Relaxed structures: amorphous As27Sb18S55

A learned potential made each cell by melting and quenching, and set its density. DFT then relaxed only the atoms.

A cell of the glass (As22S44Sb14), relaxed in r2SCAN-D3:
80
Lattice="13.062 0 0 0 13.062 0 0 0 13.062" pbc="T T T"
As 12.123 10.314 0.108
Sb 0.685 7.407 0.171
S 1.803 0.693 0.27
S 5.594 1.329 0.541
Sb 7.038 5.223 0.496
S 5.886 10.483 0.9
Sb 4.285 8.666 1.065
As 10.225 3.797 1.2
S 0.887 4.1 1.29
S 11.802 8.426 1.345
As 11.093 1.427 1.387
S 4.811 4.594 1.359
S 8.06 3.271 1.714
As 1.09 12.642 2.126
S 8.715 9.146 2.45
As 2.252 2.779 2.543
As 2.359 9.695 2.686
S 3.113 11.811 2.746
S 7.96 12.745 2.699
S 5.683 7.577 2.822
Sb 6.883 10.589 3.213
S 11.218 11.43 3.322
S 0.803 1.35 3.534
As 2.41 6.236 3.574
S 4.989 1.542 4.034
S 10.592 3.161 4.031
As 10.234 9.544 4.074
S 8.291 5.951 4.335
As 9.541 12.68 4.329
S 2.323 4.118 4.45
As 4.487 7.071 4.62
Sb 8.154 3.514 4.849
As 5.044 3.615 4.789
Sb 11.823 5.082 4.818
As 2.981 9.046 4.997
S 1.362 7.436 5.199
S 8.909 10.8 5.49
As 9.625 6.161 6.11
As 5.461 0.802 6.25
S 7.644 0.898 6.351
S 0.855 11.88 6.588
As 1.054 1.011 6.889
Sb 11.558 2.004 6.914
S 4.982 2.97 6.927
S 12.681 4.204 6.929
S 9.03 4.203 7.059
S 3.107 5.542 7.622
S 5.557 10.05 7.838
S 6.882 6.594 7.894
S 2.079 9.134 8.228
S 10.697 12.438 8.266
Sb 12.734 10.956 8.549
Sb 1.393 6.834 8.844
As 3.67 10.777 8.849
As 1.975 0.929 9.159
Sb 7.529 12.575 9.152
S 9.953 7.468 9.339
Sb 5.226 7.96 9.257
As 11.145 1.244 9.446
S 5.48 0.778 9.572
S 8.887 1.779 9.599
Sb 3.403 4.152 9.621
S 1.18 3.019 9.689
As 8.037 6.223 9.748
S 0.722 12.379 10.238
S 4.204 9.974 10.827
S 2.652 6.165 10.886
S 6.946 7.786 11.02
S 12.378 6.546 11.392
S 10.799 9.879 11.37
S 6.291 4.071 11.513
As 10.379 7.661 11.544
S 7.508 11.921 11.541
Sb 5.163 12.567 11.812
As 8.599 1.887 11.938
S 9.873 3.79 11.979
S 1.091 9.657 12.31
S 10.233 0.433 12.617
As 4.586 3.067 12.701
Sb 13.059 2.311 12.845

A cell of the glass (As21S44Sb15), relaxed in r2SCAN-D3:
80
Lattice="13.0736 0 0 0 13.0736 0 0 0 13.0736" pbc="T T T"
Sb 6.391 1.561 0.204
Sb 8.626 9.421 0.203
Sb 2.871 1.861 0.362
S 9.664 12.458 0.533
S 4.544 0.299 1.276
As 6.685 5.235 1.451
As 10.821 0.966 1.589
S 0.471 11.609 1.837
As 0.756 9.32 2.063
S 11.643 8.627 2.198
S 4.927 6.409 2.325
As 8.328 6.842 2.509
S 10.13 5.492 2.557
S 5.962 10.129 2.893
S 12.894 3.326 2.967
Sb 1.29 5.264 3.049
Sb 7.568 13.012 3.018
S 6.499 3.662 3.054
As 11.778 11.963 3.148
S 9.409 1.565 3.217
As 3.833 9.833 3.504
S 3.109 3.665 3.598
As 4.923 4.967 4.104
S 8.807 11.177 4.163
S 0.811 9.262 4.323
As 11.656 9.533 4.252
S 7.824 6.562 4.699
As 7.035 9.999 4.899
Sb 10.253 6.033 4.978
S 12.671 12.961 4.978
S 4.063 8.191 5.066
S 6.603 0.659 5.174
S 0.421 5.793 5.286
As 3.567 11.542 5.323
Sb 12.875 3.392 5.482
S 10.435 3.648 5.707
As 10.691 0.132 6.127
As 5.853 11.862 6.155
As 3.585 9.545 6.859
Sb 4.296 2.607 6.986
S 1.359 9.256 7.165
As 10.525 11.026 7.387
S 5.877 6.54 7.749
S 2.92 4.484 7.835
S 11.724 1.034 7.948
S 3.041 0.706 8.003
S 9.398 6.044 7.976
S 8.301 8.877 8.091
S 8.704 12.114 8.241
S 5.956 2.972 8.735
S 12.298 4.317 8.706
As 12.432 12.048 8.69
Sb 9.889 3.753 8.829
As 7.633 6.949 9.101
As 7.476 10.541 9.34
Sb 4.724 5.067 9.368
S 12.113 8.462 9.62
Sb 1.298 9.497 9.597
S 4.141 11.3 9.744
S 2.605 7.4 9.804
Sb 0.602 2.541 9.94
As 4.046 0.483 10.053
S 12.037 12.119 10.822
As 12.989 5.677 11.064
S 9.123 10.526 11.073
Sb 9.543 0.002 11.188
S 9.388 4.339 11.212
S 6.836 0.11 11.42
S 1.659 4.261 11.405
S 2.197 0.467 11.455
S 5.583 8.662 11.486
S 12.006 2.167 11.746
As 4.691 10.679 11.917
Sb 11.871 8.914 12.029
Sb 3.315 7.518 12.131
S 9.86 7.537 12.325
S 4.662 3.113 12.356
As 11.302 4.21 12.401
S 2.687 9.836 12.646
S 0.448 7.086 12.853

A cell of the glass (As22S44Sb14), relaxed in r2SCAN-D3:
80
Lattice="13.062 0 0 0 13.062 0 0 0 13.062" pbc="T T T"
Sb 5.915 0.266 0.373
S 2.552 12.446 0.595
S 8.535 4.585 0.764
As 11.63 6.066 1.036
Sb 11.014 10.747 0.955
S 6.867 11.142 1.347
S 4.53 7.255 1.387
Sb 0.326 0.025 1.502
S 3.004 3.804 1.61
As 1.528 7.673 1.883
S 12.612 4.232 2.142
As 9.364 6.23 2.064
Sb 5.089 5.059 2.231
S 6.109 1.954 2.251
Sb 8.463 2.596 2.29
S 9.867 12.568 2.266
S 12.356 7.657 2.44
S 13.014 10.784 2.353
As 1.508 5.176 2.524
Sb 4.494 9.129 3.214
S 2.226 8.318 3.921
As 9.935 4.995 4.184
As 9.706 11.494 4.239
S 7.885 4.058 4.289
S 3.096 12.931 4.466
Sb 3.909 2.207 4.711
S 4.258 5.261 4.657
As 7.579 12.775 4.893
As 2.013 5.173 5.023
S 1.669 2.995 5.372
Sb 6.03 7.705 5.442
S 11.281 12.598 5.382
As 10.359 1.607 5.45
S 9.751 6.767 5.601
As 4.507 10.575 5.837
S 1.067 10.763 5.937
As 11.99 7.133 6.003
S 7.761 9.37 6.142
S 8.436 1.04 6.487
As 2.705 12.15 6.556
As 6.739 11.277 6.752
S 4.95 1.977 6.946
S 4.379 8.64 6.984
S 12.661 5.273 7.114
S 11.552 2.042 7.334
S 7.201 4.829 7.446
As 5.03 4.161 7.642
S 11.535 8.61 7.666
As 10.845 4.106 7.936
Sb 0.577 9.902 8.248
Sb 10.089 11.443 8.49
S 1.52 2.838 9.036
S 12.443 11.897 8.992
S 1.933 6.75 9.267
As 8.048 4.738 9.573
S 5.279 6.982 9.6
S 9.17 6.67 9.709
S 9.259 0.319 9.815
S 5.183 3.466 9.802
Sb 7.706 8.678 9.855
S 11.387 3.863 10.114
As 12.788 2.004 10.153
S 9.88 9.896 10.38
Sb 12.86 6.831 10.508
S 3.205 10.829 10.493
S 3.848 0.966 10.92
As 6.015 5.336 10.858
S 6.597 11.598 11.052
Sb 2.672 3.179 11.172
As 3.102 6.773 11.198
S 0.05 9.173 11.389
As 2.153 12.674 11.413
As 8.739 12.319 11.701
S 0.502 2.359 12.245
Sb 2.356 9.252 12.193
S 7.542 8.408 12.323
S 1.102 5.939 12.363
S 7.968 1.286 12.566
As 5.991 10.023 12.629
S 11.968 12.533 12.635

A cell of the glass (As22S44Sb14), relaxed in r2SCAN-D3:
80
Lattice="13.062 0 0 0 13.062 0 0 0 13.062" pbc="T T T"
As 9.851 3.864 0.175
S 5.988 3.965 0.271
As 1.83 6.457 0.404
As 1.159 2.487 0.487
S 4.414 10.768 0.465
S 9.473 8.563 0.717
S 8.415 11.778 0.727
S 0.51 8.16 1.101
Sb 6.156 9.102 1.098
Sb 0.791 12.317 1.277
S 4.539 7.454 1.946
S 2.238 1.144 2.023
S 6.329 1.01 2.14
Sb 8.779 1.031 2.155
As 9.06 10.255 2.223
As 11.524 10.462 2.243
S 2.099 5.166 2.327
As 6.172 3.332 2.485
S 8.318 3.589 2.944
As 0.201 4.119 3.018
S 12.063 12.547 2.971
S 11.869 5.823 3.47
Sb 0.368 7.716 3.535
Sb 4.242 12.203 3.463
As 5.555 6.215 3.615
S 2.235 10.66 3.569
S 7.497 7.303 4.022
S 11.45 9.107 4.037
S 6.065 10.805 4.435
S 1.071 3.48 5.021
Sb 4.083 8.154 5.107
As 3.076 4.493 5.336
S 3.729 0.358 5.553
As 1.256 10.685 5.622
S 9.496 11.644 5.59
As 1.466 0.123 5.727
Sb 7.191 12.505 5.856
S 2.412 6.537 6.021
As 9.808 3.999 6.134
As 7.624 7.891 6.184
S 6.298 4.105 6.356
S 2.909 9.935 6.888
As 7.91 5.498 7.075
S 5.613 7.962 7.079
S 9.185 2.147 7.23
S 3.085 3.356 7.308
S 11.567 4.308 7.483
As 9.403 10.705 7.668
S 1.372 0.394 7.972
S 7.201 11.23 7.967
As 11.345 2.096 8.071
As 5.04 3.862 8.306
As 5.46 1.381 8.565
Sb 3.557 12.531 8.628
S 12.661 10.042 8.811
S 0.496 6.849 8.953
Sb 2.875 7.602 9.098
S 10.043 12.409 9.072
S 7.619 5.963 9.207
As 12.12 11.914 9.937
Sb 1.185 4.648 10.222
S 11.17 2.248 10.296
As 8 4.047 10.424
S 3.4 5.578 10.454
S 10.178 7.834 10.47
S 6.134 1.103 10.671
As 10.437 4.328 10.807
Sb 12.506 8.543 10.806
S 2.806 12.559 11.022
Sb 4.68 10.259 11.142
S 2.587 8.959 11.155
Sb 9.21 9.813 11.673
S 6.315 8.41 11.8
S 11.57 10.9 11.935
S 2.837 2.941 12.034
Sb 4.323 0.966 12.324
S 0.128 5.41 12.353
As 7.757 5.179 12.646
S 12.928 0.882 12.7
S 9.179 1.751 12.906

A cell of the glass (As21S44Sb15), relaxed in r2SCAN-D3:
80
Lattice="13.0736 0 0 0 13.0736 0 0 0 13.0736" pbc="T T T"
Sb 11.024 12.631 0.15
Sb 5.413 1.696 0.305
S 1.886 4.358 0.661
Sb 8.292 10.084 0.71
S 0.174 11.729 0.662
S 4.947 7.26 0.766
As 1.834 2.075 1.116
S 11.421 1.688 1.346
S 10.243 4.954 1.335
S 0.166 6.847 1.517
As 11.672 8.393 1.721
As 4.97 9.279 1.762
As 9.564 6.983 1.874
S 9.819 11.523 2.006
Sb 7.821 1.95 2.08
S 3.866 2.068 2.171
Sb 5.135 5.374 2.377
S 7.017 9.45 2.706
Sb 2.605 12.018 3.085
S 6.904 13.021 3.158
As 12.478 1.014 3.259
S 1.834 9.659 3.309
S 3.024 5.691 3.594
S 0.26 2.993 3.922
As 3.88 8.953 3.996
S 7.057 3.106 4.117
S 9.555 6.986 4.157
S 6.179 6.449 4.363
As 4.709 11.236 4.578
S 10.76 0.803 4.728
As 5.961 1.227 4.808
Sb 11.421 4.198 4.941
As 11.446 7.936 4.959
As 11.243 11.62 4.963
S 12.875 6.192 5.112
S 9.158 10.783 5.237
S 1.745 12.919 5.216
As 4.258 6.132 5.494
S 4.443 3.939 6.35
As 3.013 11.41 6.384
S 7.338 0.903 6.58
As 2.243 3.985 6.918
S 10.621 7.843 7.061
S 11.744 11.478 7.189
S 11.814 3.748 7.359
Sb 9.726 10.122 7.532
As 6.303 12.152 7.515
S 6.593 7.047 7.608
Sb 12.86 1.557 7.729
S 4.182 12.864 7.695
S 1.107 8.71 7.888
As 8.279 5.631 8.119
S 2.079 2.293 8.433
S 2.587 5.698 8.355
Sb 0.352 6.578 8.922
S 4.674 9.175 9.034
As 1.524 10.506 9.124
Sb 9.646 1.98 9.55
S 7.127 4.411 9.632
As 9.317 7.245 9.747
S 8.935 12.674 9.68
As 6.714 0.039 9.765
Sb 5.508 6.921 9.794
S 12.008 1.508 10.045
S 12.734 10.783 10.402
As 3.219 9.497 10.723
S 10.349 5.495 10.77
S 7.574 7.63 11.108
As 6.201 11.08 11.112
S 0.951 6.786 11.29
Sb 2.802 3.786 11.399
S 4.008 11.523 11.455
S 9.087 2.32 11.919
Sb 8.314 4.662 11.938
S 2.279 1.461 12.063
S 5.11 3.919 12.276
As 0.283 9.905 12.367
S 11.297 8.966 12.625
Sb 12.564 5.248 12.839
S 7.017 12.029 13.007

A cell of the glass (As22S44Sb14), relaxed in r2SCAN-D3:
80
Lattice="13.062 0 0 0 13.062 0 0 0 13.062" pbc="T T T"
S 1.881 0.029 0.039
As 12.007 8.022 0.047
As 8.454 7.887 0.197
S 5.782 4.056 0.746
Sb 2.494 7.029 0.978
S 1.9 9.414 1.005
S 13.014 6.283 1.077
Sb 8.361 12.439 1.387
S 5.16 7.765 1.495
As 9.406 1.818 1.713
As 3.724 3.779 1.673
S 12.491 12.605 2.175
Sb 1.736 0.824 2.339
S 0.499 2.922 2.468
As 5.094 9.556 2.717
S 3.974 1.81 2.783
S 10.386 7.678 3.092
S 7.377 9.731 3.185
As 10.942 0.798 3.383
S 8.477 4.731 3.429
S 2.425 6.649 3.442
As 4.375 5.519 3.461
S 9.53 12.073 3.522
S 2.385 12.107 3.841
Sb 0.293 10.777 3.865
As 12.315 6.885 4.013
Sb 7.085 2.876 4.179
As 11.663 4.43 4.447
As 7.162 6.345 4.422
As 1.044 3.727 4.554
S 4.84 8.969 4.996
As 9.875 8.694 5.064
S 6.006 12.331 5.151
As 6.733 10.145 5.337
S 4.081 4.531 5.473
S 0.8 1.916 5.818
S 8.694 1.878 5.786
S 12.136 11.73 5.776
As 6.282 4.62 6.056
S 8.519 7.162 6.073
S 11.749 7.853 6.052
S 1.736 9.595 6.133
S 11.282 4.484 6.639
Sb 7.593 0.003 6.875
Sb 3.053 11.587 7.051
Sb 11.784 2.147 7.209
As 12.986 10.276 7.357
S 5.816 1.181 8.147
S 0.826 6.212 8.268
S 4.362 6.999 8.314
S 4.593 10.252 8.411
Sb 2.924 5.007 8.678
S 1.186 11.679 8.662
S 9.06 5.906 8.96
As 3.113 8.653 9.144
S 0.077 2.654 9.212
S 9.402 2.632 9.342
Sb 7.688 7.885 9.451
S 5.936 4.376 9.938
As 6.01 13.031 10.049
S 9.503 9.411 10.17
S 3.787 0.215 10.506
Sb 0.046 5.668 10.542
Sb 12.555 0.786 10.684
Sb 8.298 4.455 10.743
As 9.798 1.046 10.875
S 2.386 5.033 11.094
S 0.088 8.071 11.145
S 3.931 8.412 11.278
S 6.789 1.373 11.686
Sb 4.927 3.085 11.711
S 7.026 7.07 11.748
As 8.393 10.094 11.99
As 2.852 10.182 12.132
S 10.224 6.745 12.466
As 10.423 2.695 12.681
As 4.127 0.181 12.778
S 12.583 2.092 12.759
S 4.775 11.103 12.976
S 10.027 11.295 13.018
